Relaxed surfaces of Nb2O5 (C2/m)

Miller indices refer to the conventional cell with roughly a = 12.8 Å, b = 3.8 Å, c = 4.0 Å, beta = 90.8°. A slab's termination, or an adsorbate's site, needn't be the most stable one. Unless it was free, the lattice is the bulk crystal's, which may come from another functional.

A (311) slab (10 Nb and 25 O atoms), relaxed in r2SCAN+rVV10:
35
Lattice="5.5265 0 0 -1.5918 7.7109 0 0 0 28.4989" pbc="T T F"
O 4.725 0.233 7.319
Nb 4.34 0.303 8.973
O 1.172 7.025 9.39
O 4.068 2.12 9.546
O 0.015 4.567 9.873
O -1.463 7.123 9.988
Nb 0.093 6.291 10.734
Nb 4.6 3.287 10.938
O 0.31 2.418 11.837
O 4.302 5.126 11.93
O 1.563 5.588 11.937
O 1.767 0.123 12.049
O 2.952 2.998 12.045
Nb 1.9 1.635 13.09
Nb 2.784 4.893 13.127
O 3.265 1.136 14.15
O 1.554 3.692 14.075
O 2.967 6.41 14.249
O 4.26 3.973 14.349
O 0.445 1.418 14.424
Nb 4.741 0.217 15.371
Nb 0.098 3.475 15.409
O 0.232 4.987 16.45
O 4.573 2.112 16.454
O -1.156 7.232 16.562
O 1.632 7.694 16.569
O 1.689 2.692 16.662
Nb 2.925 1.822 17.561
Nb 0.314 6.529 17.765
O 1.87 5.698 18.511
O 1.984 0.543 18.626
O 3.457 2.99 18.953
O -0.765 5.795 19.109
Nb 3.185 4.807 19.526
O 2.8 4.877 21.18

A (001) slab (8 Nb and 20 O atoms), relaxed in r2SCAN+rVV10:
28
Lattice="3.8336 0 0 1.9168 6.471 0 0 0 30.8095" pbc="T T F"
O 3.834 1.946 7.3
Nb 3.834 1.89 8.992
O 1.917 6.398 9.239
O 1.917 2.481 9.302
O 3.834 4.157 9.308
Nb 1.917 4.576 9.734
O 3.834 1.961 11.34
O 1.917 4.632 11.475
Nb 3.834 1.972 13.102
O 3.834 0.082 13.419
O 1.917 2.49 13.366
O 3.834 4.169 13.424
Nb 1.917 4.665 13.71
O 3.834 2.051 15.337
O 1.917 4.651 15.472
Nb 3.834 2.037 17.1
O 3.834 0.149 17.391
O 1.917 2.534 17.386
O 3.834 4.212 17.443
Nb 1.917 4.73 17.708
O 3.834 2.071 19.334
O 1.917 4.741 19.47
Nb 3.834 2.126 21.075
O 1.917 2.546 21.501
O 3.834 4.221 21.507
O 3.834 0.304 21.57
Nb 1.917 4.812 21.818
O 1.917 4.756 23.51

A (100) slab (4 Nb and 10 O atoms), relaxed in r2SCAN+rVV10:
14
Lattice="3.8336 0 0 0 3.9807 0 0 0 26.0336" pbc="T T F"
O 0 0.059 7.535
O 1.917 2.038 7.619
Nb 1.917 3.82 7.928
O 1.917 3.908 9.807
Nb 1.917 0.168 11.692
O 1.917 1.943 11.722
O 0 3.895 12.183
O 1.917 3.841 13.85
O 0 1.812 14.312
Nb 0 3.587 14.342
O 0 3.828 16.226
Nb 0 3.915 18.105
O 0 1.717 18.415
O 1.917 3.696 18.498

A (001) slab (12 Nb and 30 O atoms), relaxed in r2SCAN+rVV10 with the first 14 atoms held:
42
Lattice="3.8336 0 0 1.9168 6.471 0 0 0 38.7702" pbc="T T F"
O 1.917 4.66 15.459
Nb 3.834 2.031 17.141
O 3.834 0.139 17.395
O 1.917 2.53 17.381
O 3.834 4.218 17.409
Nb 1.917 4.718 17.649
O 3.834 2.089 19.331
O 1.917 4.706 19.439
Nb 3.834 2.077 21.121
O 3.834 0.185 21.375
O 1.917 2.577 21.362
O 3.834 4.265 21.389
Nb 1.917 4.764 21.629
O 3.834 2.135 23.312
O 3.834 1.955 7.322
Nb 3.834 1.895 9.014
O 1.917 2.486 9.321
O 3.834 4.164 9.313
O 1.917 6.403 9.25
Nb 1.917 4.58 9.737
O 3.834 1.974 11.365
O 1.917 4.635 11.478
Nb 3.834 1.979 13.131
O 3.834 0.085 13.42
O 1.917 2.499 13.382
O 3.834 4.179 13.421
Nb 1.917 4.671 13.693
O 3.834 2.05 15.363
O 1.917 4.745 23.407
Nb 3.834 2.124 25.077
O 1.917 2.616 25.35
O 3.834 0.239 25.351
O 3.834 4.296 25.388
Nb 1.917 4.816 25.639
O 3.834 2.16 27.292
O 1.917 4.821 27.405
Nb 3.834 2.215 29.033
O 3.834 4.309 29.45
O 3.834 0.392 29.52
O 1.917 2.631 29.457
Nb 1.917 4.9 29.757
O 1.917 4.84 31.448

A (311) slab (16 Nb and 40 O atoms), relaxed in r2SCAN+rVV10 with the first 20 atoms held:
56
Lattice="5.5265 0 0 -1.5918 7.7109 0 0 0 35.4502" pbc="T T F"
O 4.378 4.054 14.341
O 0.351 1.463 14.383
Nb 4.726 0.202 15.415
Nb 0.14 3.406 15.401
O 4.515 2.145 16.433
O -1.103 7.265 16.475
O 0.307 4.908 16.567
O 1.718 2.552 16.658
O 1.627 7.672 16.701
Nb 3.008 1.904 17.718
Nb 0.475 6.411 17.732
O 1.855 0.643 18.75
O 1.764 5.763 18.792
O 3.175 3.407 18.884
O 4.586 1.05 18.976
O -1.032 6.17 19.018
Nb 0.348 0.402 20.035
Nb 3.342 4.909 20.049
O 4.631 4.261 21.109
O 3.131 6.852 21.067
O 4.689 0.273 7.291
Nb 4.356 0.326 8.957
O 1.231 7.01 9.421
O 4.057 2.134 9.55
O 0.003 4.582 9.866
O -1.409 7.16 9.93
Nb 0.1 6.302 10.735
Nb 4.601 3.301 10.936
O 0.345 2.453 11.808
O 4.275 5.152 11.907
O 1.544 5.556 11.962
O 1.747 0.113 12.056
O 2.991 2.98 12.091
Nb 1.885 1.629 13.104
Nb 2.793 4.897 13.137
O 1.622 3.663 14.122
O 3.184 1.094 14.201
O 2.903 6.39 14.29
O 0.579 1.925 21.16
O 0.298 7.221 21.249
O 1.86 4.652 21.328
Nb 0.69 3.418 22.314
Nb 1.597 6.686 22.346
O 3.327 0.491 23.394
O 0.491 5.335 23.36
O 1.938 2.759 23.488
O 4.734 3.163 23.543
O 3.138 5.862 23.642
Nb 4.408 5.014 24.514
Nb 3.382 2.013 24.715
O 4.891 1.155 25.521
O 3.479 3.733 25.584
O -0.575 6.181 25.9
O 2.252 1.305 26.03
Nb 0.718 0.278 26.494
O 0.385 0.331 28.16
